Relaxed structures from a DFT study of SiH3SiH2SiH2 adsorbed on Si-terminated NbSi2(10-12)

They can include metastable forms and reference structures, such as a clean host or a free molecule. Learned potentials proposed many of the starting structures, and made any amorphous part.

A slab (H7Nb27Si63), relaxed in rev-vdW-DF2 with the first 45 atoms held:
97
Lattice="14.3393 0 0 -4.658 10.7008 0 0 0 25" pbc="T T F"
Si 10.837 1.617 6
Si 6.56 2.243 6.037
Si -0.275 5.184 6
Si 9.787 5.81 6.037
Si 2.952 8.751 6
Si -1.325 9.377 6.037
Si 13.782 0.504 6.487
Si 2.67 4.071 6.487
Si 5.897 7.638 6.487
Nb 8.364 0.541 6.881
Si 4.105 1.081 6.863
Nb 11.592 4.108 6.881
Si 7.332 4.648 6.863
Nb 0.479 7.674 6.881
Si 10.559 8.215 6.863
Nb 0.284 2.986 7.313
Nb 3.511 6.553 7.313
Nb 6.738 10.12 7.313
Nb 1.702 0.082 7.744
Nb 4.929 3.648 7.744
Nb 8.156 7.215 7.744
Si 9.119 3.031 7.763
Si -1.993 6.598 7.763
Si 1.234 10.165 7.763
Si 12.238 1.901 8.138
Si 1.126 5.468 8.138
Si 4.353 9.035 8.138
Si 6.803 2.023 8.588
Si 2.526 2.649 8.626
Si 10.03 5.59 8.588
Si 5.753 6.216 8.626
Si -1.082 9.157 8.588
Si 8.981 9.783 8.626
Si 9.748 0.911 9.076
Si -1.364 4.478 9.076
Si 1.863 8.045 9.076
Nb 4.331 0.947 9.47
Si 0.071 1.487 9.451
Nb 7.558 4.514 9.47
Si 3.298 5.054 9.451
Nb 10.785 8.081 9.47
Si 6.525 8.621 9.451
Nb 10.589 3.393 9.901
Nb -0.523 6.96 9.901
Nb 2.704 10.526 9.901
Nb 12 0.496 10.301
Si 5.1 3.438 10.322
Nb 0.895 4.058 10.297
Si 8.288 6.983 10.327
Nb 4.111 7.631 10.302
Si -2.787 10.555 10.346
Si 8.22 2.308 10.707
Si 11.447 5.862 10.71
Si 0.331 9.43 10.753
Si 2.72 2.413 11.23
Si 12.827 3.064 11.17
Si 5.949 5.996 11.23
Si 1.72 6.646 11.17
Si 9.154 9.54 11.197
Si 4.953 10.201 11.172
Si 5.713 1.322 11.706
Si 8.952 4.885 11.66
Si -2.168 8.434 11.755
Nb 0.285 1.396 12.023
Nb 3.532 4.951 12.031
Nb 6.759 8.502 12.034
Si 10.464 1.872 12.206
Si -0.636 5.432 12.177
Si 2.604 9.01 12.21
Nb 6.618 3.786 12.432
Nb 3.352 0.217 12.531
Nb 9.802 7.329 12.479
Nb 11.204 4.44 12.844
Si 12.283 0.195 12.944
Nb 7.977 0.888 12.859
Si 1.128 3.748 12.929
Si 4.395 7.352 12.94
Nb 0.125 7.999 12.954
Si 4.246 2.727 13.132
Si -3.775 9.896 13.194
Si 7.438 6.21 13.255
Si 1.719 6.087 13.523
Si 12.777 2.574 13.57
Si 8.946 3.281 13.594
Si 4.911 9.716 13.568
Si 1.114 10.431 13.568
Si -2.194 6.773 13.681
H 9.039 6.356 13.937
H 3.53 1.56 14.03
H 0.641 7.987 14.867
Si 10.67 8.246 14.879
Si -1.951 9.938 15.003
H 2.211 0.273 15.978
Si -0.286 8.626 15.957
H 9.851 8.019 16.108
H 0.774 9.374 16.713
H -0.744 7.447 16.757

A slab (H7Nb27Si63), relaxed in rev-vdW-DF2 with the first 45 atoms held:
97
Lattice="14.3393 0 0 -4.658 10.7008 0 0 0 25" pbc="T T F"
Si 10.837 1.617 6
Si 6.56 2.243 6.037
Si -0.275 5.184 6
Si 9.787 5.81 6.037
Si 2.952 8.751 6
Si -1.325 9.377 6.037
Si 13.782 0.504 6.487
Si 2.67 4.071 6.487
Si 5.897 7.638 6.487
Nb 8.364 0.541 6.881
Si 4.105 1.081 6.863
Nb 11.592 4.108 6.881
Si 7.332 4.648 6.863
Nb 0.479 7.674 6.881
Si 10.559 8.215 6.863
Nb 0.284 2.986 7.313
Nb 3.511 6.553 7.313
Nb 6.738 10.12 7.313
Nb 1.702 0.082 7.744
Nb 4.929 3.648 7.744
Nb 8.156 7.215 7.744
Si 9.119 3.031 7.763
Si -1.993 6.598 7.763
Si 1.234 10.165 7.763
Si 12.238 1.901 8.138
Si 1.126 5.468 8.138
Si 4.353 9.035 8.138
Si 6.803 2.023 8.588
Si 2.526 2.649 8.626
Si 10.03 5.59 8.588
Si 5.753 6.216 8.626
Si -1.082 9.157 8.588
Si 8.981 9.783 8.626
Si 9.748 0.911 9.076
Si -1.364 4.478 9.076
Si 1.863 8.045 9.076
Nb 4.331 0.947 9.47
Si 0.071 1.487 9.451
Nb 7.558 4.514 9.47
Si 3.298 5.054 9.451
Nb 10.785 8.081 9.47
Si 6.525 8.621 9.451
Nb 10.589 3.393 9.901
Nb -0.523 6.96 9.901
Nb 2.704 10.526 9.901
Nb 12.009 0.492 10.298
Si 5.079 3.429 10.324
Nb 0.897 4.059 10.312
Si 8.31 6.987 10.337
Nb 4.116 7.625 10.308
Si -2.773 10.579 10.343
Si 8.217 2.308 10.699
Si 11.442 5.874 10.715
Si 0.328 9.433 10.746
Si 2.716 2.398 11.246
Si 12.825 3.074 11.179
Si 5.949 5.985 11.225
Si 1.726 6.641 11.179
Si 9.163 9.536 11.242
Si 4.953 10.204 11.172
Si 5.721 1.331 11.683
Si 8.927 4.897 11.716
Si -2.204 8.454 11.74
Nb 0.283 1.406 12.021
Nb 3.53 4.944 12.037
Nb 6.745 8.509 12.031
Si 10.464 1.892 12.198
Si -0.616 5.434 12.184
Si 2.605 9.006 12.196
Nb 6.583 3.767 12.418
Nb 9.791 7.32 12.477
Nb 3.372 0.177 12.559
Si 12.25 0.217 12.926
Nb 7.995 0.896 12.854
Nb 11.188 4.426 12.858
Si 4.393 7.358 12.947
Si 1.147 3.754 12.963
Nb 0.08 8.024 12.955
Si 4.202 2.671 13.17
Si 7.356 6.2 13.209
Si -3.755 9.894 13.178
Si -2.166 6.739 13.535
Si 12.774 2.571 13.58
Si 8.925 3.292 13.598
Si 1.677 6.09 13.563
Si 4.921 9.725 13.572
Si 1.167 10.473 13.557
H 3.036 0.361 14.438
H 9.415 7.216 14.498
H 0.152 8.279 14.863
Si 9.832 8.661 15.001
Si -0.882 9.599 14.97
H 8.567 9.17 15.621
H 0.058 10.323 15.908
Si -2.591 8.686 16.337
H -2.163 7.347 16.856
H -2.882 9.597 17.494

A slab (H7Nb27Si63), relaxed in rev-vdW-DF2 with the first 45 atoms held:
97
Lattice="14.3393 0 0 -4.658 10.7008 0 0 0 25" pbc="T T F"
Si 10.837 1.617 6
Si 6.56 2.243 6.037
Si -0.275 5.184 6
Si 9.787 5.81 6.037
Si 2.952 8.751 6
Si -1.325 9.377 6.037
Si 13.782 0.504 6.487
Si 2.67 4.071 6.487
Si 5.897 7.638 6.487
Nb 8.364 0.541 6.881
Si 4.105 1.081 6.863
Nb 11.592 4.108 6.881
Si 7.332 4.648 6.863
Nb 0.479 7.674 6.881
Si 10.559 8.215 6.863
Nb 0.284 2.986 7.313
Nb 3.511 6.553 7.313
Nb 6.738 10.12 7.313
Nb 1.702 0.082 7.744
Nb 4.929 3.648 7.744
Nb 8.156 7.215 7.744
Si 9.119 3.031 7.763
Si -1.993 6.598 7.763
Si 1.234 10.165 7.763
Si 12.238 1.901 8.138
Si 1.126 5.468 8.138
Si 4.353 9.035 8.138
Si 6.803 2.023 8.588
Si 2.526 2.649 8.626
Si 10.03 5.59 8.588
Si 5.753 6.216 8.626
Si -1.082 9.157 8.588
Si 8.981 9.783 8.626
Si 9.748 0.911 9.076
Si -1.364 4.478 9.076
Si 1.863 8.045 9.076
Nb 4.331 0.947 9.47
Si 0.071 1.487 9.451
Nb 7.558 4.514 9.47
Si 3.298 5.054 9.451
Nb 10.785 8.081 9.47
Si 6.525 8.621 9.451
Nb 10.589 3.393 9.901
Nb -0.523 6.96 9.901
Nb 2.704 10.526 9.901
Nb 12.005 0.481 10.306
Si 5.091 3.432 10.338
Nb 0.891 4.065 10.308
Si 8.311 7.021 10.328
Nb 4.121 7.636 10.31
Si -2.805 10.56 10.318
Si 8.21 2.291 10.733
Si 11.456 5.874 10.736
Si 0.332 9.445 10.704
Si 2.716 2.423 11.213
Si 12.85 3.06 11.163
Si 5.94 5.988 11.227
Si 1.725 6.634 11.172
Si 4.946 10.195 11.186
Si 9.188 9.554 11.253
Si 8.958 4.934 11.61
Si 5.704 1.328 11.696
Si -2.179 8.468 11.692
Nb 0.31 1.372 12.044
Nb 3.521 4.951 12.037
Nb 6.756 8.509 12.04
Si 10.569 1.799 12.196
Si -0.629 5.459 12.21
Si 2.59 9.011 12.207
Nb 3.349 0.208 12.404
Nb 6.582 3.78 12.487
Nb 9.802 7.313 12.5
Si 1.168 3.794 12.943
Nb 11.218 4.481 12.927
Nb 0.087 8.015 12.854
Si 12.334 0.182 12.966
Nb 7.948 0.874 12.953
Si 4.368 7.321 12.96
Si 4.122 2.65 13.19
Si 7.462 6.252 13.194
Si -3.682 9.775 13.223
Si 9.012 3.229 13.346
Si 0.993 10.379 13.545
Si 12.872 2.617 13.56
Si 1.683 6.165 13.573
Si -2.133 6.918 13.592
Si 4.888 9.66 13.577
H 6.255 4.167 14.304
H 11.086 4.87 14.844
Si 9.655 5.709 14.788
H 7.871 1.275 14.885
Si 6.987 2.667 14.88
H 5.851 2.216 15.76
H 10.08 6.724 15.821
Si 8.334 4.215 16.108
H 7.3 5.013 16.854
H 9.278 3.596 17.097

A slab (H7Nb27Si63), relaxed in rev-vdW-DF2 with the first 45 atoms held:
97
Lattice="14.3393 0 0 -4.658 10.7008 0 0 0 25" pbc="T T F"
Si 10.837 1.617 6
Si 6.56 2.243 6.037
Si -0.275 5.184 6
Si 9.787 5.81 6.037
Si 2.952 8.751 6
Si -1.325 9.377 6.037
Si 13.782 0.504 6.487
Si 2.67 4.071 6.487
Si 5.897 7.638 6.487
Nb 8.364 0.541 6.881
Si 4.105 1.081 6.863
Nb 11.592 4.108 6.881
Si 7.332 4.648 6.863
Nb 0.479 7.674 6.881
Si 10.559 8.215 6.863
Nb 0.284 2.986 7.313
Nb 3.511 6.553 7.313
Nb 6.738 10.12 7.313
Nb 1.702 0.082 7.744
Nb 4.929 3.648 7.744
Nb 8.156 7.215 7.744
Si 9.119 3.031 7.763
Si -1.993 6.598 7.763
Si 1.234 10.165 7.763
Si 12.238 1.901 8.138
Si 1.126 5.468 8.138
Si 4.353 9.035 8.138
Si 6.803 2.023 8.588
Si 2.526 2.649 8.626
Si 10.03 5.59 8.588
Si 5.753 6.216 8.626
Si -1.082 9.157 8.588
Si 8.981 9.783 8.626
Si 9.748 0.911 9.076
Si -1.364 4.478 9.076
Si 1.863 8.045 9.076
Nb 4.331 0.947 9.47
Si 0.071 1.487 9.451
Nb 7.558 4.514 9.47
Si 3.298 5.054 9.451
Nb 10.785 8.081 9.47
Si 6.525 8.621 9.451
Nb 10.589 3.393 9.901
Nb -0.523 6.96 9.901
Nb 2.704 10.526 9.901
Nb 12.005 0.481 10.306
Si 5.091 3.432 10.338
Nb 0.891 4.065 10.308
Si 8.311 7.02 10.329
Nb 4.121 7.636 10.31
Si -2.805 10.56 10.318
Si 8.211 2.291 10.733
Si 11.456 5.874 10.736
Si 0.332 9.445 10.704
Si 2.716 2.423 11.213
Si 12.85 3.06 11.163
Si 5.94 5.987 11.227
Si 1.725 6.634 11.172
Si 4.946 10.195 11.186
Si 9.188 9.554 11.253
Si 8.958 4.933 11.611
Si 5.704 1.328 11.696
Si -2.179 8.468 11.692
Nb 0.31 1.372 12.044
Nb 3.521 4.951 12.037
Nb 6.757 8.509 12.04
Si 10.569 1.799 12.195
Si -0.629 5.459 12.21
Si 2.59 9.01 12.207
Nb 3.348 0.208 12.404
Nb 6.582 3.779 12.488
Nb 9.802 7.313 12.5
Si 1.169 3.794 12.943
Nb 11.218 4.481 12.927
Nb 0.087 8.015 12.854
Si 12.333 0.182 12.966
Nb 7.948 0.874 12.953
Si 4.368 7.321 12.961
Si 4.122 2.65 13.19
Si 7.462 6.251 13.195
Si -3.683 9.775 13.222
Si 9.012 3.228 13.347
Si 0.992 10.379 13.545
Si 12.872 2.617 13.56
Si 1.683 6.164 13.573
Si -2.133 6.919 13.592
Si 4.889 9.66 13.577
H 6.26 4.162 14.308
H 11.09 4.873 14.842
Si 9.655 5.707 14.788
H 7.87 1.269 14.883
Si 6.99 2.664 14.881
H 5.855 2.216 15.763
H 10.078 6.722 15.822
Si 8.351 4.198 16.109
H 7.331 4.984 16.887
H 9.314 3.566 17.071

A slab (H7Nb27Si63), relaxed in rev-vdW-DF2 with the first 45 atoms held:
97
Lattice="14.3393 0 0 -4.658 10.7008 0 0 0 25" pbc="T T F"
Si 10.837 1.617 6
Si 6.56 2.243 6.037
Si -0.275 5.184 6
Si 9.787 5.81 6.037
Si 2.952 8.751 6
Si -1.325 9.377 6.037
Si 13.782 0.504 6.487
Si 2.67 4.071 6.487
Si 5.897 7.638 6.487
Nb 8.364 0.541 6.881
Si 4.105 1.081 6.863
Nb 11.592 4.108 6.881
Si 7.332 4.648 6.863
Nb 0.479 7.674 6.881
Si 10.559 8.215 6.863
Nb 0.284 2.986 7.313
Nb 3.511 6.553 7.313
Nb 6.738 10.12 7.313
Nb 1.702 0.082 7.744
Nb 4.929 3.648 7.744
Nb 8.156 7.215 7.744
Si 9.119 3.031 7.763
Si -1.993 6.598 7.763
Si 1.234 10.165 7.763
Si 12.238 1.901 8.138
Si 1.126 5.468 8.138
Si 4.353 9.035 8.138
Si 6.803 2.023 8.588
Si 2.526 2.649 8.626
Si 10.03 5.59 8.588
Si 5.753 6.216 8.626
Si -1.082 9.157 8.588
Si 8.981 9.783 8.626
Si 9.748 0.911 9.076
Si -1.364 4.478 9.076
Si 1.863 8.045 9.076
Nb 4.331 0.947 9.47
Si 0.071 1.487 9.451
Nb 7.558 4.514 9.47
Si 3.298 5.054 9.451
Nb 10.785 8.081 9.47
Si 6.525 8.621 9.451
Nb 10.589 3.393 9.901
Nb -0.523 6.96 9.901
Nb 2.704 10.526 9.901
Nb 12.014 0.487 10.306
Si 5.078 3.425 10.316
Nb 0.893 4.057 10.306
Si 8.329 7.005 10.347
Nb 4.121 7.63 10.309
Si -2.786 10.575 10.312
Si 8.215 2.302 10.705
Si 11.446 5.881 10.742
Si 0.328 9.44 10.704
Si 12.832 3.068 11.156
Si 5.949 5.998 11.22
Si 1.728 6.636 11.172
Si 4.948 10.196 11.18
Si 2.733 2.433 11.251
Si 9.192 9.543 11.293
Si 5.701 1.337 11.714
Si 8.936 4.9 11.673
Si -2.216 8.473 11.748
Nb 0.3 1.402 12.028
Nb 3.537 4.947 12.039
Nb 6.757 8.521 12.037
Si 10.475 1.862 12.195
Si -0.62 5.439 12.185
Si 2.581 9.024 12.204
Nb 3.367 0.207 12.4
Nb 6.576 3.781 12.398
Nb 9.811 7.293 12.564
Si 12.253 0.223 12.941
Nb 7.957 0.861 12.853
Si 1.174 3.807 12.946
Nb 11.178 4.445 12.926
Si 4.395 7.347 12.95
Nb 0.09 8.028 12.861
Si 4.18 2.631 13.224
Si 7.378 6.199 13.193
Si -3.675 9.915 13.237
Si 12.852 2.608 13.543
Si 8.872 3.216 13.488
Si 1.717 6.187 13.574
Si -2.065 6.834 13.585
Si 4.897 9.708 13.582
Si 1.034 10.425 13.593
H 10.9 4.53 14.807
Si 9.686 8.647 14.942
Si 10.138 6.022 14.976
H 8.358 9.117 15.451
H 11.257 6.441 15.909
H -3.677 8.708 16.074
H 7.179 6.25 16.255
H 8.051 3.988 16.461
Si 8.41 5.438 16.511
H 8.92 5.765 17.881

A slab (H7Nb27Si63), relaxed in rev-vdW-DF2 with the first 45 atoms held:
97
Lattice="14.3393 0 0 -4.658 10.7008 0 0 0 25" pbc="T T F"
Si 10.837 1.617 6
Si 6.56 2.243 6.037
Si -0.275 5.184 6
Si 9.787 5.81 6.037
Si 2.952 8.751 6
Si -1.325 9.377 6.037
Si 13.782 0.504 6.487
Si 2.67 4.071 6.487
Si 5.897 7.638 6.487
Nb 8.364 0.541 6.881
Si 4.105 1.081 6.863
Nb 11.592 4.108 6.881
Si 7.332 4.648 6.863
Nb 0.479 7.674 6.881
Si 10.559 8.215 6.863
Nb 0.284 2.986 7.313
Nb 3.511 6.553 7.313
Nb 6.738 10.12 7.313
Nb 1.702 0.082 7.744
Nb 4.929 3.648 7.744
Nb 8.156 7.215 7.744
Si 9.119 3.031 7.763
Si -1.993 6.598 7.763
Si 1.234 10.165 7.763
Si 12.238 1.901 8.138
Si 1.126 5.468 8.138
Si 4.353 9.035 8.138
Si 6.803 2.023 8.588
Si 2.526 2.649 8.626
Si 10.03 5.59 8.588
Si 5.753 6.216 8.626
Si -1.082 9.157 8.588
Si 8.981 9.783 8.626
Si 9.748 0.911 9.076
Si -1.364 4.478 9.076
Si 1.863 8.045 9.076
Nb 4.331 0.947 9.47
Si 0.071 1.487 9.451
Nb 7.558 4.514 9.47
Si 3.298 5.054 9.451
Nb 10.785 8.081 9.47
Si 6.525 8.621 9.451
Nb 10.589 3.393 9.901
Nb -0.523 6.96 9.901
Nb 2.704 10.526 9.901
Nb 12.017 0.482 10.312
Si 5.083 3.426 10.327
Nb 0.888 4.059 10.299
Si 8.321 7.017 10.339
Nb 4.125 7.63 10.3
Si -2.793 10.57 10.315
Si 8.213 2.295 10.714
Si 11.441 5.873 10.731
Si 0.328 9.439 10.701
Si 12.838 3.052 11.147
Si 2.721 2.417 11.21
Si 1.724 6.638 11.166
Si 4.944 10.211 11.188
Si 5.961 5.997 11.278
Si 9.198 9.538 11.327
Si 5.7 1.342 11.725
Si 8.94 4.857 11.656
Si -2.217 8.479 11.743
Nb 0.308 1.387 12.029
Nb 3.524 4.95 12.027
Nb 6.749 8.538 12.039
Si 10.462 1.907 12.234
Si -0.612 5.443 12.172
Si 2.57 9.04 12.203
Nb 3.363 0.199 12.403
Nb 6.546 3.77 12.461
Nb 9.812 7.245 12.546
Nb 7.964 0.891 12.873
Si 1.179 3.802 12.934
Nb 11.24 4.463 12.916
Si 4.344 7.375 12.926
Nb 0.089 8.027 12.851
Si 12.244 0.234 12.953
Si 4.097 2.625 13.204
Si 7.393 6.323 13.315
Si -3.661 9.895 13.299
Si 12.887 2.603 13.545
Si 8.857 3.324 13.605
Si 1.706 6.182 13.569
Si -2.079 6.848 13.573
Si 4.887 9.718 13.589
Si 1.04 10.425 13.596
H 6.029 3.71 14.413
Si 9.61 5.553 14.598
H 11.163 4.912 14.795
Si 6.293 5.162 15.001
Si 9.939 8.4 14.954
H 4.925 5.607 15.41
H 8.676 8.776 15.674
H -3.312 8.243 15.973
H 9.438 5.657 16.082
H 7.107 4.818 16.202
